Relaxed point defects in SrBaCdTe3 (Pnma)

Each is one defect in a periodic cell, named by the atoms that it adds and removes. Nearby atoms may have rearranged, and its site needn't be the most stable one. Unless it was free, the lattice is the bulk crystal's, which may come from another functional.

One Te vacancy (Ba12Cd12Sr12Te35, charge +2), relaxed in r2SCAN+rVV10:
71
Lattice="9.7355 0 0 0 13.8982 0 0 0 19.1101" pbc="T T T"
Ba 7.367 5.845 0.641
Ba 7.366 10.37 0.641
Ba 7.578 1.158 0.731
Cd 3.947 1.156 1.499
Te 1.024 5.809 1.504
Te 1.024 10.393 1.5
Te 1.235 1.153 1.819
Te 5.001 8.104 1.914
Te 5.227 3.51 2.091
Te 5.226 12.7 2.094
Cd 3.597 5.757 2.578
Cd 3.595 10.451 2.576
Sr 0.515 3.651 4.085
Sr 0.513 12.56 4.085
Te 7.875 1.158 4.217
Te 7.833 5.932 4.228
Sr 0.76 8.105 4.193
Te 7.837 10.281 4.229
Te 2.972 5.652 5.337
Te 2.967 10.564 5.333
Sr 5.764 3.635 5.428
Sr 5.456 8.107 5.416
Sr 5.765 12.574 5.429
Cd 8.365 1.156 6.974
Cd 8.518 5.835 6.968
Cd 8.519 10.379 6.97
Te 0.187 3.426 7.562
Te 0.19 12.786 7.562
Te 0.247 8.107 7.697
Te 5.66 1.152 7.829
Te 5.944 5.803 8.066
Te 5.945 10.397 8.064
Ba 2.524 5.77 8.893
Ba 2.526 10.448 8.893
Ba 2.39 1.161 9.071
Ba 7.159 3.443 10.225
Ba 7.16 12.76 10.226
Ba 7.204 8.1 10.284
Te 3.803 8.11 11.048
Te 3.804 3.483 11.1
Te 3.808 12.739 11.098
Te 9.528 5.764 11.406
Te 9.532 10.443 11.398
Te 9.498 1.153 11.466
Cd 1.229 8.103 12.147
Cd 1.216 3.478 12.199
Cd 1.219 12.728 12.198
Sr 4.193 1.153 13.708
Sr 4.206 5.798 13.743
Sr 4.206 10.408 13.741
Te 6.759 3.437 13.828
Te 6.775 8.101 13.785
Te 6.759 12.763 13.824
Te 1.932 3.451 14.901
Sr 9.067 5.794 14.924
Te 1.914 8.103 14.868
Sr 9.067 10.415 14.922
Te 1.931 12.747 14.902
Sr 9.067 1.154 14.973
Cd 6.062 3.457 16.537
Cd 6.096 8.104 16.499
Cd 6.062 12.751 16.535
Te 4.667 5.783 17.277
Te 4.668 10.425 17.279
Te 4.666 1.155 17.501
Te 8.657 3.476 17.609
Te 8.691 8.109 17.557
Te 8.657 12.745 17.61
Ba 2.239 3.527 18.395
Ba 2.335 8.102 18.408
Ba 2.239 12.678 18.395

One Te vacancy (Ba12Cd12Sr12Te35, charge -2), relaxed in r2SCAN+rVV10:
71
Lattice="9.7355 0 0 0 13.8982 0 0 0 19.1101" pbc="T T T"
Ba 7.396 1.165 0.679
Ba 7.395 5.802 0.675
Ba 7.391 10.425 0.668
Te 1.063 1.151 1.491
Te 1.062 5.777 1.495
Te 1.061 10.423 1.489
Te 5.056 3.477 1.898
Te 5.043 8.109 1.888
Te 5.052 12.744 1.889
Cd 3.617 1.161 2.636
Cd 3.617 5.786 2.634
Cd 3.615 10.434 2.631
Te 7.811 1.166 4.224
Sr 0.668 3.471 4.169
Te 7.824 5.791 4.238
Sr 0.668 8.109 4.162
Te 7.821 10.43 4.228
Sr 0.669 12.745 4.165
Te 2.956 1.167 5.367
Sr 5.53 3.481 5.44
Te 2.947 5.788 5.358
Sr 5.531 8.108 5.439
Te 2.949 10.431 5.357
Sr 5.531 12.733 5.437
Cd 8.482 1.157 6.953
Cd 8.501 5.795 6.986
Cd 8.505 10.423 6.977
Te 0.247 8.108 7.631
Te 0.2 3.459 7.668
Te 0.21 12.756 7.653
Te 5.931 1.14 8.086
Te 5.933 5.787 8.078
Te 5.941 10.405 8.072
Ba 2.523 5.764 9.004
Ba 2.519 10.464 9.007
Ba 2.511 1.173 9.051
Ba 7.264 3.46 10.297
Ba 7.356 8.097 10.306
Ba 7.281 12.73 10.305
Te 3.869 8.12 11.086
Te 3.829 12.758 11.136
Te 3.807 3.489 11.153
Te 9.647 5.731 11.435
Te 9.648 10.47 11.449
Cd 0.76 13.455 11.838
Cd 0.74 2.767 11.91
Cd 1.202 8.099 12.093
Sr 4.122 1.164 13.675
Sr 4.143 5.743 13.673
Sr 4.135 10.479 13.664
Te 6.851 3.398 13.777
Te 6.799 8.095 13.785
Te 6.847 12.788 13.777
Te 1.908 3.462 14.833
Sr 9.148 5.753 14.816
Sr 9.148 10.454 14.817
Te 1.9 12.76 14.803
Sr 9.179 1.163 14.945
Te 1.934 8.104 14.867
Cd 6.128 3.465 16.466
Cd 6.149 8.106 16.481
Cd 6.125 12.753 16.468
Te 4.718 5.788 17.248
Te 4.711 10.426 17.231
Te 4.723 1.161 17.293
Te 8.687 3.486 17.622
Te 8.709 8.114 17.613
Te 8.686 12.748 17.619
Ba 2.345 3.471 18.345
Ba 2.341 12.739 18.334
Ba 2.353 8.101 18.389

One Te vacancy (Ba12Cd12Sr12Te35, charge +1, atomic moments summing to 0.4 μB), relaxed in r2SCAN+rVV10:
71
Lattice="9.7355 0 0 0 13.8982 0 0 0 19.1101" pbc="T T T"
Ba 7.353 10.405 0.648
Ba 7.448 1.164 0.701
Ba 7.353 5.818 0.654
Cd 3.826 1.153 1.403
Te 1.028 5.814 1.503
Te 1.026 10.384 1.503
Te 1.051 1.146 1.888
Te 5.004 8.108 1.908
Te 5.169 3.523 2.102
Te 5.171 12.688 2.105
Cd 3.601 5.776 2.6
Cd 3.597 10.438 2.602
Sr 0.502 3.63 4.073
Sr 0.493 12.578 4.076
Te 7.835 5.926 4.246
Sr 0.755 8.106 4.185
Te 7.831 10.278 4.247
Te 7.781 1.158 4.252
Sr 5.731 3.628 5.404
Te 2.949 5.667 5.356
Sr 5.451 8.105 5.41
Te 2.944 10.548 5.358
Sr 5.73 12.577 5.408
Cd 8.348 1.159 6.984
Cd 8.539 5.829 6.976
Cd 8.537 10.382 6.975
Te 0.201 3.416 7.563
Te 0.197 12.796 7.565
Te 0.251 8.108 7.725
Te 5.653 1.149 7.869
Te 5.952 5.808 8.058
Te 5.951 10.388 8.058
Ba 2.536 5.768 8.9
Ba 2.536 10.451 8.903
Ba 2.392 1.16 9.092
Ba 7.166 3.443 10.206
Ba 7.166 12.76 10.205
Ba 7.217 8.099 10.295
Te 3.807 3.487 11.112
Te 3.819 8.112 11.054
Te 3.809 12.735 11.114
Te 9.553 5.765 11.391
Te 9.552 10.441 11.39
Te 9.505 1.152 11.468
Cd 1.237 8.103 12.14
Cd 1.218 3.474 12.224
Cd 1.219 12.731 12.224
Sr 4.217 5.795 13.748
Sr 4.217 10.414 13.748
Sr 4.238 1.155 13.753
Te 6.816 3.484 13.756
Te 6.788 8.104 13.797
Te 6.817 12.715 13.755
Te 1.938 3.459 14.918
Sr 9.086 5.794 14.948
Te 1.921 8.103 14.862
Sr 9.086 10.416 14.949
Te 1.937 12.742 14.918
Sr 9.065 1.156 14.988
Cd 6.127 3.471 16.472
Cd 6.093 8.103 16.517
Cd 6.124 12.737 16.47
Te 4.718 1.156 17.243
Te 4.677 5.764 17.259
Te 4.677 10.442 17.259
Te 8.689 3.481 17.618
Te 8.687 8.111 17.579
Te 8.685 12.75 17.618
Ba 2.344 8.1 18.399
Ba 2.298 3.444 18.468
Ba 2.298 12.753 18.468

One Te vacancy (Ba12Cd12Sr12Te35, charge -1, atomic moments summing to 0.5 μB), relaxed in r2SCAN+rVV10:
71
Lattice="9.7355 0 0 0 13.8982 0 0 0 19.1101" pbc="T T T"
Ba 7.391 1.165 0.677
Ba 7.388 5.807 0.674
Ba 7.387 10.418 0.672
Te 1.061 1.15 1.488
Te 1.056 5.777 1.494
Te 1.055 10.425 1.49
Te 5.054 3.483 1.884
Te 5.042 8.109 1.886
Te 5.054 12.736 1.881
Cd 3.623 1.16 2.603
Cd 3.611 5.788 2.63
Cd 3.61 10.431 2.628
Te 7.816 1.165 4.215
Sr 0.669 3.476 4.168
Te 7.829 5.794 4.246
Sr 0.672 8.109 4.169
Te 7.831 10.433 4.244
Sr 0.669 12.743 4.167
Te 2.963 1.164 5.335
Sr 5.538 3.488 5.41
Te 2.951 5.786 5.359
Sr 5.53 8.11 5.427
Te 2.951 10.436 5.358
Sr 5.539 12.731 5.41
Cd 8.516 1.158 6.924
Cd 8.502 5.784 6.987
Cd 8.508 10.43 6.984
Te 0.19 3.451 7.725
Te 0.232 8.105 7.659
Te 0.196 12.763 7.718
Te 5.963 1.152 8.067
Te 5.933 5.8 8.089
Te 5.94 10.402 8.084
Ba 2.598 1.163 8.897
Ba 2.526 5.771 8.976
Ba 2.525 10.452 8.978
Ba 7.217 3.475 10.285
Ba 7.367 8.103 10.308
Ba 7.218 12.732 10.289
Te 3.748 3.438 11.132
Te 3.859 8.115 11.084
Te 3.754 12.789 11.127
Te 9.665 5.661 11.454
Te 9.666 10.551 11.46
Cd 0.897 2.719 11.997
Cd 0.904 13.501 11.987
Cd 1.191 8.106 12.091
Sr 4.163 1.158 13.703
Sr 4.126 5.752 13.669
Sr 4.121 10.466 13.665
Te 6.842 3.402 13.761
Te 6.793 8.099 13.769
Te 6.838 12.789 13.762
Te 1.882 3.431 14.807
Sr 9.125 5.76 14.842
Sr 9.123 10.448 14.843
Te 1.878 12.778 14.802
Te 1.916 8.103 14.858
Sr 9.122 1.157 15.048
Cd 6.129 3.471 16.464
Cd 6.145 8.109 16.474
Cd 6.125 12.744 16.465
Te 4.703 5.788 17.209
Te 4.699 10.426 17.209
Te 4.723 1.16 17.266
Te 8.684 3.493 17.62
Te 8.702 8.115 17.605
Te 8.681 12.738 17.622
Ba 2.346 12.739 18.348
Ba 2.348 3.468 18.353
Ba 2.35 8.101 18.391

One Ba vacancy (Ba11Cd12Sr12Te36, charge -2), relaxed in r2SCAN+rVV10:
71
Lattice="9.7355 0 0 0 13.8982 0 0 0 19.1101" pbc="T T T"
Ba 7.384 1.161 0.69
Ba 7.384 5.8 0.697
Ba 7.383 10.421 0.694
Te 1.037 1.152 1.462
Te 1.044 5.788 1.502
Te 1.041 10.413 1.498
Te 5.028 3.471 1.831
Te 5.027 12.741 1.827
Te 5.023 8.108 1.857
Cd 3.617 5.777 2.618
Cd 3.614 10.436 2.617
Cd 3.588 1.156 2.655
Te 7.803 1.163 4.206
Sr 0.646 3.446 4.219
Te 7.789 5.793 4.222
Sr 0.629 8.105 4.192
Te 7.789 10.423 4.22
Sr 0.646 12.766 4.219
Te 2.931 1.161 5.336
Te 2.931 5.801 5.326
Te 2.931 10.414 5.325
Sr 5.489 3.427 5.433
Sr 5.524 8.106 5.408
Sr 5.489 12.786 5.431
Cd 8.401 1.156 7.007
Cd 8.535 5.713 6.961
Cd 8.535 10.496 6.961
Te 0.216 3.412 7.665
Te 0.19 8.103 7.674
Te 0.218 12.799 7.663
Te 5.82 1.154 8.036
Te 5.918 5.811 8.017
Te 5.92 10.395 8.019
Ba 2.528 5.657 8.894
Ba 2.53 10.564 8.896
Ba 7.211 3.448 10.158
Ba 7.238 8.104 10.213
Ba 7.216 12.764 10.16
Te 3.819 8.11 11.016
Te 3.881 3.467 11.12
Te 3.885 12.759 11.116
Te 9.565 5.766 11.443
Te 9.565 10.45 11.446
Te 9.418 1.162 11.58
Cd 1.293 3.388 12.071
Cd 1.258 8.107 12.129
Cd 1.294 12.834 12.066
Sr 4.233 1.158 13.662
Sr 4.22 5.758 13.666
Sr 4.218 10.458 13.659
Te 6.836 3.491 13.807
Te 6.812 8.105 13.761
Te 6.836 12.718 13.802
Te 1.916 3.469 14.878
Sr 9.109 5.777 14.924
Te 1.938 8.105 14.87
Sr 9.108 10.437 14.923
Te 1.917 12.738 14.874
Sr 9.086 1.156 14.965
Cd 6.121 3.483 16.496
Cd 6.12 8.109 16.469
Cd 6.118 12.731 16.492
Te 4.697 1.157 17.23
Te 4.693 5.802 17.243
Te 4.69 10.412 17.241
Te 8.686 3.494 17.633
Te 8.689 8.112 17.598
Te 8.683 12.731 17.63
Ba 2.348 3.47 18.412
Ba 2.34 8.103 18.423
Ba 2.346 12.735 18.41

One Sr vacancy (Ba12Cd12Sr11Te36, charge -2), relaxed in r2SCAN+rVV10:
71
Lattice="9.7355 0 0 0 13.8982 0 0 0 19.1101" pbc="T T T"
Ba 7.366 5.777 0.649
Ba 7.364 10.448 0.644
Ba 7.378 1.161 0.713
Te 1.045 1.151 1.521
Te 1.034 5.798 1.486
Te 1.031 10.408 1.483
Te 5.04 3.487 1.934
Te 5.049 8.109 1.885
Te 5.039 12.731 1.933
Cd 3.609 1.16 2.621
Cd 3.598 5.8 2.594
Cd 3.595 10.417 2.594
Sr 0.638 8.11 4.134
Te 7.805 1.167 4.241
Sr 0.656 3.475 4.159
Te 7.802 5.788 4.204
Te 7.803 10.436 4.2
Sr 0.655 12.746 4.161
Te 2.932 5.812 5.32
Te 2.932 10.414 5.321
Te 2.935 1.168 5.358
Sr 5.512 3.479 5.415
Sr 5.537 8.11 5.403
Sr 5.512 12.741 5.412
Cd 8.47 5.765 6.938
Cd 8.47 10.459 6.935
Cd 8.487 1.163 6.968
Te 0.139 8.113 7.613
Te 0.199 3.473 7.656
Te 0.196 12.752 7.66
Te 5.915 5.785 8.043
Te 5.916 10.422 8.042
Te 5.919 1.151 8.055
Ba 2.5 5.842 8.853
Ba 2.499 10.395 8.856
Ba 2.551 1.168 8.971
Ba 7.196 3.451 10.307
Ba 7.231 8.102 10.261
Ba 7.195 12.759 10.307
Te 3.834 3.597 10.973
Te 3.838 8.123 11.038
Te 3.836 12.645 10.979
Te 9.609 1.161 11.413
Te 9.601 5.778 11.368
Te 9.594 10.436 11.371
Cd 1.257 8.108 12.148
Cd 1.358 3.442 12.215
Cd 1.353 12.773 12.215
Sr 4.228 5.698 13.705
Sr 4.23 10.518 13.704
Te 6.904 3.575 13.774
Te 6.771 8.101 13.769
Te 6.905 12.637 13.772
Sr 9.098 1.157 14.898
Te 1.852 3.575 14.93
Sr 9.092 5.814 14.944
Te 1.978 8.101 14.858
Sr 9.091 10.398 14.943
Te 1.853 12.632 14.929
Cd 6.048 3.359 16.392
Cd 6.048 12.859 16.389
Cd 6.096 8.106 16.477
Te 4.721 5.764 17.264
Te 4.724 10.449 17.263
Te 4.707 1.16 17.484
Te 8.622 3.455 17.645
Te 8.684 8.112 17.611
Te 8.626 12.768 17.639
Ba 2.305 3.47 18.377
Ba 2.364 8.103 18.371
Ba 2.306 12.738 18.373

One Sr vacancy (Ba12Cd12Sr11Te36, charge -1, atomic moments summing to 0.6 μB), relaxed in r2SCAN+rVV10:
71
Lattice="9.7355 0 0 0 13.8982 0 0 0 19.1101" pbc="T T T"
Ba 7.371 5.779 0.649
Ba 7.367 10.441 0.646
Ba 7.39 1.157 0.713
Te 1.047 1.162 1.523
Te 1.033 5.797 1.487
Te 1.028 10.411 1.489
Te 5.04 3.482 1.905
Te 5.045 8.108 1.869
Te 5.038 12.731 1.914
Cd 3.615 1.16 2.625
Cd 3.602 5.796 2.591
Cd 3.598 10.417 2.593
Sr 0.635 8.11 4.139
Te 7.797 1.163 4.245
Sr 0.651 3.475 4.165
Te 7.796 5.783 4.205
Te 7.793 10.435 4.211
Sr 0.651 12.747 4.169
Te 2.93 5.809 5.315
Te 2.932 10.413 5.318
Te 2.931 1.165 5.356
Sr 5.507 3.478 5.409
Sr 5.532 8.108 5.395
Sr 5.506 12.741 5.408
Cd 8.47 5.764 6.937
Cd 8.465 10.457 6.944
Cd 8.484 1.162 6.971
Te 0.144 8.111 7.618
Te 0.199 3.471 7.662
Te 0.195 12.751 7.668
Te 5.914 5.787 8.04
Te 5.907 10.433 8.049
Te 5.913 1.154 8.056
Ba 2.504 5.838 8.853
Ba 2.495 10.396 8.855
Ba 2.553 1.168 8.971
Ba 7.242 8.105 10.245
Ba 7.22 3.458 10.28
Ba 7.22 12.765 10.291
Te 3.859 3.588 11.002
Te 3.846 8.123 11.047
Te 3.851 12.641 11.012
Te 9.62 1.163 11.426
Te 9.608 5.774 11.383
Te 9.602 10.429 11.387
Cd 1.371 3.441 12.223
Cd 1.266 8.101 12.152
Cd 1.346 12.767 12.216
Sr 4.219 5.717 13.712
Sr 4.23 10.502 13.703
Te 6.87 3.562 13.767
Te 6.773 8.106 13.766
Te 6.9 12.653 13.757
Sr 9.097 1.16 14.904
Te 1.859 3.587 14.941
Sr 9.09 5.812 14.946
Te 1.974 8.113 14.868
Sr 9.085 10.391 14.937
Te 1.859 12.652 14.938
Cd 6.028 3.362 16.393
Cd 6.045 12.846 16.378
Cd 6.096 8.105 16.48
Te 4.715 10.45 17.247
Te 4.711 5.767 17.257
Te 4.7 1.15 17.457
Te 8.612 3.454 17.614
Te 8.684 8.11 17.602
Te 8.63 12.76 17.611
Ba 2.305 3.476 18.387
Ba 2.364 8.109 18.387
Ba 2.308 12.743 18.403

One Cd vacancy (Ba12Cd11Sr12Te36, charge -2), relaxed in r2SCAN+rVV10:
71
Lattice="9.7355 0 0 0 13.8982 0 0 0 19.1101" pbc="T T T"
Ba 7.378 1.158 0.736
Ba 7.337 5.741 0.721
Ba 7.337 10.472 0.718
Te 1.041 5.819 1.512
Te 1.042 10.387 1.51
Te 1.03 1.152 1.566
Te 4.984 3.406 1.879
Te 5.036 8.106 1.85
Te 4.983 12.807 1.875
Cd 3.663 5.735 2.573
Cd 3.664 10.477 2.568
Sr 0.762 3.381 4.108
Sr 0.645 8.106 4.142
Sr 0.763 12.833 4.112
Te 7.816 5.78 4.226
Te 7.817 10.443 4.225
Te 7.825 1.163 4.256
Sr 5.436 12.817 5.25
Te 2.944 1.164 5.332
Sr 5.438 3.4 5.253
Te 2.938 5.824 5.313
Te 2.94 10.39 5.31
Sr 5.529 8.106 5.35
Cd 8.477 5.78 6.927
Cd 8.472 10.436 6.928
Cd 8.496 1.158 6.95
Te 0.163 3.487 7.727
Te 0.16 8.11 7.705
Te 0.16 12.727 7.732
Te 5.907 5.792 8.05
Te 5.931 1.149 8.073
Te 5.905 10.406 8.053
Ba 2.532 1.162 8.79
Ba 2.527 5.791 8.84
Ba 2.527 10.434 8.839
Ba 7.215 3.471 10.213
Ba 7.215 8.1 10.225
Ba 7.214 12.731 10.214
Te 3.818 3.483 11.052
Te 3.817 8.113 11.055
Te 3.818 12.747 11.05
Te 9.551 1.155 11.443
Te 9.562 5.786 11.44
Te 9.558 10.424 11.437
Cd 1.258 3.464 12.184
Cd 1.247 8.107 12.167
Cd 1.257 12.745 12.184
Sr 4.217 1.156 13.709
Sr 4.218 5.783 13.716
Sr 4.218 10.43 13.715
Te 6.804 3.474 13.766
Te 6.8 8.104 13.776
Te 6.801 12.729 13.767
Te 1.939 3.472 14.904
Te 1.93 8.104 14.885
Te 1.938 12.731 14.906
Sr 9.092 1.155 14.971
Sr 9.087 5.783 14.979
Sr 9.086 10.427 14.977
Cd 6.136 3.475 16.513
Cd 6.11 8.105 16.514
Cd 6.135 12.738 16.514
Te 4.674 1.157 17.15
Te 4.659 5.782 17.191
Te 4.662 10.429 17.194
Te 8.705 3.481 17.59
Te 8.677 8.108 17.613
Te 8.705 12.736 17.587
Ba 2.345 8.102 18.446
Ba 2.378 3.409 18.59
Ba 2.375 12.799 18.581

One Cd vacancy (Ba12Cd11Sr12Te36, charge -1, atomic moments summing to 0.5 μB), relaxed in r2SCAN+rVV10:
71
Lattice="9.7355 0 0 0 13.8982 0 0 0 19.1101" pbc="T T T"
Ba 7.331 5.761 0.699
Ba 7.332 10.455 0.7
Ba 7.37 1.159 0.779
Te 1.033 5.813 1.516
Te 1.035 10.392 1.518
Te 1.256 1.153 1.786
Te 5.004 3.425 1.863
Te 5.023 8.107 1.871
Te 5.007 12.789 1.866
Cd 3.652 5.734 2.575
Cd 3.654 10.479 2.576
Sr 0.666 8.107 4.14
Te 7.827 1.162 4.241
Sr 0.665 3.514 4.168
Te 7.802 5.812 4.226
Te 7.801 10.407 4.226
Sr 0.664 12.7 4.173
Te 2.926 1.164 5.017
Sr 5.473 3.447 5.205
Sr 5.471 12.77 5.205
Te 2.941 5.815 5.326
Te 2.941 10.403 5.327
Sr 5.508 8.107 5.37
Cd 8.454 1.158 6.946
Cd 8.469 5.803 6.935
Cd 8.464 10.413 6.937
Te 0.151 3.479 7.693
Te 0.177 8.109 7.696
Te 0.149 12.735 7.698
Te 5.828 1.158 7.953
Te 5.901 5.782 8.039
Te 5.899 10.415 8.045
Ba 2.486 1.16 8.788
Ba 2.524 5.788 8.866
Ba 2.524 10.431 8.868
Ba 7.186 3.459 10.208
Ba 7.213 8.1 10.226
Ba 7.185 12.744 10.209
Te 3.807 3.445 11.042
Te 3.808 12.774 11.044
Te 3.815 8.111 11.06
Te 9.552 1.155 11.4
Te 9.555 5.775 11.428
Te 9.556 10.432 11.428
Cd 1.25 3.46 12.191
Cd 1.239 8.104 12.165
Cd 1.249 12.748 12.191
Sr 4.216 1.155 13.732
Sr 4.219 5.782 13.717
Sr 4.221 10.428 13.72
Te 6.806 3.475 13.787
Te 6.805 8.103 13.776
Te 6.806 12.73 13.788
Te 1.938 3.469 14.911
Te 1.935 8.105 14.884
Te 1.936 12.734 14.91
Sr 9.1 1.155 14.973
Sr 9.096 5.785 14.976
Sr 9.097 10.422 14.976
Cd 6.161 3.467 16.534
Cd 6.12 8.107 16.507
Cd 6.163 12.747 16.535
Te 4.7 1.156 17.197
Te 4.676 5.781 17.192
Te 4.677 10.433 17.198
Te 8.734 3.439 17.645
Te 8.686 8.111 17.606
Te 8.737 12.781 17.644
Ba 2.352 8.104 18.444
Ba 2.41 3.432 18.572
Ba 2.412 12.777 18.57

One interstitial Te atom (Ba12Cd12Sr12Te37, charge -2), loosely relaxed in r2SCAN+rVV10:
73
Lattice="9.7355 0 0 0 13.8982 0 0 0 19.1101" pbc="T T T"
Ba 7.3 1.185 0.501
Ba 7.289 10.39 0.486
Ba 7.496 5.781 0.673
Te 1.129 1.752 1.502
Te 1.081 5.778 1.491
Te 1.13 9.788 1.474
Te 8.956 12.723 1.837
Te 5.163 3.504 1.938
Te 5.168 8.064 1.937
Te 4.877 12.731 1.935
Cd 3.573 1.228 2.626
Cd 3.641 5.787 2.573
Cd 3.561 10.331 2.621
Sr 0.662 3.526 4.218
Sr 0.656 8.075 4.222
Te 7.843 5.802 4.264
Te 7.829 1.31 4.385
Te 7.824 10.29 4.398
Sr 0.638 12.761 4.554
Te 2.974 5.808 5.335
Sr 5.591 12.74 5.349
Te 2.984 1.202 5.396
Sr 5.547 3.495 5.428
Sr 5.548 8.096 5.436
Te 2.982 10.41 5.389
Cd 8.528 5.78 6.964
Cd 8.462 1.203 7.056
Cd 8.459 10.353 7.064
Te 0.195 3.49 7.81
Te 0.196 8.068 7.813
Te 0.104 12.729 7.876
Te 5.884 1.132 8.142
Te 5.944 5.767 8.074
Te 5.88 10.397 8.15
Ba 2.565 5.777 8.843
Ba 2.514 1.145 8.868
Ba 2.511 10.416 8.872
Ba 7.208 3.448 10.257
Ba 7.208 8.081 10.258
Ba 7.162 12.717 10.27
Te 3.82 3.473 11.033
Te 3.815 8.085 11.037
Te 3.76 12.73 11.036
Te 9.561 1.137 11.408
Te 9.534 5.769 11.428
Te 9.561 10.406 11.41
Cd 1.245 3.463 12.115
Cd 1.239 8.076 12.119
Cd 1.23 12.72 12.229
Sr 4.186 1.127 13.678
Te 6.779 3.431 13.741
Sr 4.228 5.768 13.685
Te 6.778 8.099 13.731
Sr 4.186 10.411 13.675
Te 6.73 12.717 13.678
Te 1.943 3.478 14.817
Te 1.936 8.05 14.821
Sr 9.111 1.134 14.853
Sr 9.048 5.772 14.91
Sr 9.104 10.413 14.861
Te 1.985 12.712 14.912
Cd 5.986 12.724 16.408
Cd 6.133 3.331 16.483
Cd 6.125 8.206 16.471
Te 4.845 5.769 17.148
Te 4.548 1.097 17.177
Te 4.547 10.444 17.167
Te 8.628 12.736 17.214
Te 8.736 3.491 17.49
Te 8.726 8.073 17.494
Ba 2.45 3.584 18.311
Ba 2.453 7.956 18.3
Ba 1.927 12.726 18.929

One interstitial Te atom (Ba12Cd12Sr12Te37, charge -1, atomic moments summing to 0.6 μB), relaxed in r2SCAN+rVV10:
73
Lattice="9.7355 0 0 0 13.8982 0 0 0 19.1101" pbc="T T T"
Ba 7.405 1.077 0.655
Ba 7.455 5.777 0.673
Ba 7.405 10.482 0.661
Te 1.066 1.817 1.39
Te 1.062 9.73 1.377
Te 1.09 5.769 1.465
Te 5.113 3.446 1.903
Te 5.113 8.104 1.896
Te 4.906 12.725 1.928
Te 9.686 12.73 1.856
Cd 3.486 1.187 2.59
Cd 3.649 5.776 2.559
Cd 3.477 10.361 2.578
Sr 0.639 3.532 4.199
Te 7.811 5.792 4.239
Sr 0.636 8.044 4.196
Te 7.811 1.218 4.353
Te 7.806 10.361 4.351
Sr 0.629 12.745 4.845
Te 2.954 5.793 5.318
Te 2.949 1.198 5.373
Sr 5.523 3.479 5.394
Sr 5.52 8.097 5.392
Te 2.943 10.388 5.361
Sr 5.525 12.735 5.378
Cd 8.477 5.789 6.955
Cd 8.443 10.399 7.048
Cd 8.439 1.175 7.052
Te 0.163 3.486 7.742
Te 0.164 8.09 7.745
Te 0.051 12.735 8.021
Te 5.858 1.135 8.106
Te 5.902 5.775 8.051
Te 5.861 10.414 8.103
Ba 2.522 5.789 8.844
Ba 2.498 1.169 8.893
Ba 2.499 10.406 8.888
Ba 7.195 3.458 10.233
Ba 7.192 8.092 10.233
Ba 7.103 12.722 10.304
Te 3.808 3.49 11.039
Te 3.806 8.09 11.041
Te 3.735 12.733 11.06
Te 9.527 1.145 11.436
Te 9.51 5.777 11.416
Te 9.528 10.408 11.431
Cd 1.223 3.471 12.104
Cd 1.22 8.083 12.104
Cd 1.193 12.724 12.222
Sr 4.183 1.138 13.705
Te 6.775 3.424 13.736
Sr 4.222 5.773 13.684
Te 6.774 8.111 13.731
Sr 4.182 10.405 13.708
Te 6.742 12.715 13.714
Te 1.912 3.479 14.811
Te 1.905 8.054 14.812
Sr 9.084 1.134 14.906
Sr 9.017 5.773 14.934
Sr 9.081 10.408 14.91
Te 1.962 12.715 14.913
Cd 6.024 12.721 16.424
Cd 6.173 3.351 16.478
Cd 6.171 8.192 16.476
Te 4.866 5.771 17.128
Te 4.633 1.118 17.229
Te 4.633 10.427 17.227
Te 8.635 12.724 17.345
Te 8.721 3.451 17.557
Te 8.717 8.107 17.563
Ba 2.472 3.615 18.233
Ba 2.472 7.925 18.228
Ba 2.212 12.723 18.606

One interstitial Ba atom (Ba13Cd12Sr12Te36, charge +2), relaxed in r2SCAN+rVV10:
73
Lattice="9.7355 0 0 0 13.8982 0 0 0 19.1101" pbc="T T T"
Ba 7.122 1.49 0.383
Ba 7.118 10.103 0.379
Ba 7.394 5.798 0.69
Te 1.021 5.791 1.494
Te 1.083 10.417 1.538
Te 1.085 1.164 1.55
Te 5.161 12.739 1.886
Te 5.006 3.532 1.962
Te 5.01 8.057 1.964
Sr 8.583 12.741 2.134
Cd 3.675 1.154 2.672
Cd 3.528 5.795 2.678
Cd 3.668 10.428 2.665
Sr 0.735 3.518 4.209
Te 7.904 5.798 4.234
Sr 0.734 8.071 4.209
Te 7.89 1.18 4.259
Te 7.886 10.413 4.265
Ba 1.118 12.744 4.656
Te 3.201 1.326 5.432
Te 3.008 5.798 5.399
Te 3.201 10.271 5.425
Sr 5.668 3.561 5.486
Sr 5.667 8.026 5.492
Sr 5.68 12.741 5.584
Cd 8.568 1.141 7.029
Cd 8.563 5.791 6.979
Cd 8.571 10.443 7.034
Te 0.263 3.464 7.67
Te 0.264 8.117 7.668
Te 0.228 12.743 7.937
Te 6.02 1.124 8.133
Te 5.993 5.781 8.086
Te 6.019 10.441 8.132
Ba 2.584 5.795 8.906
Ba 2.62 1.194 8.957
Ba 2.618 10.397 8.954
Ba 7.312 3.476 10.247
Ba 7.311 8.092 10.247
Ba 7.266 12.733 10.39
Te 3.914 3.501 11.071
Te 3.914 8.092 11.071
Te 3.884 12.744 11.121
Te 9.647 1.172 11.443
Te 9.652 5.785 11.394
Te 9.649 10.403 11.437
Cd 1.344 3.488 12.171
Cd 1.341 8.085 12.168
Cd 1.298 12.737 12.196
Sr 4.256 1.16 13.675
Te 6.867 3.467 13.734
Sr 4.277 5.786 13.686
Te 6.865 8.092 13.728
Sr 4.253 10.415 13.673
Te 6.891 12.73 13.882
Sr 9.156 1.209 14.884
Te 2.01 3.476 14.889
Sr 9.172 5.786 14.851
Te 2.009 8.087 14.887
Sr 9.155 10.359 14.876
Te 1.885 12.731 14.94
Cd 6.132 3.533 16.399
Cd 6.127 8.044 16.394
Cd 6.16 12.74 16.555
Te 4.661 1.188 17.122
Te 4.66 10.39 17.117
Te 4.72 5.787 17.29
Te 8.729 3.561 17.513
Te 8.725 8.032 17.505
Te 8.644 12.746 17.871
Ba 2.354 3.492 18.428
Ba 2.354 8.083 18.423
Ba 2.408 12.741 18.396
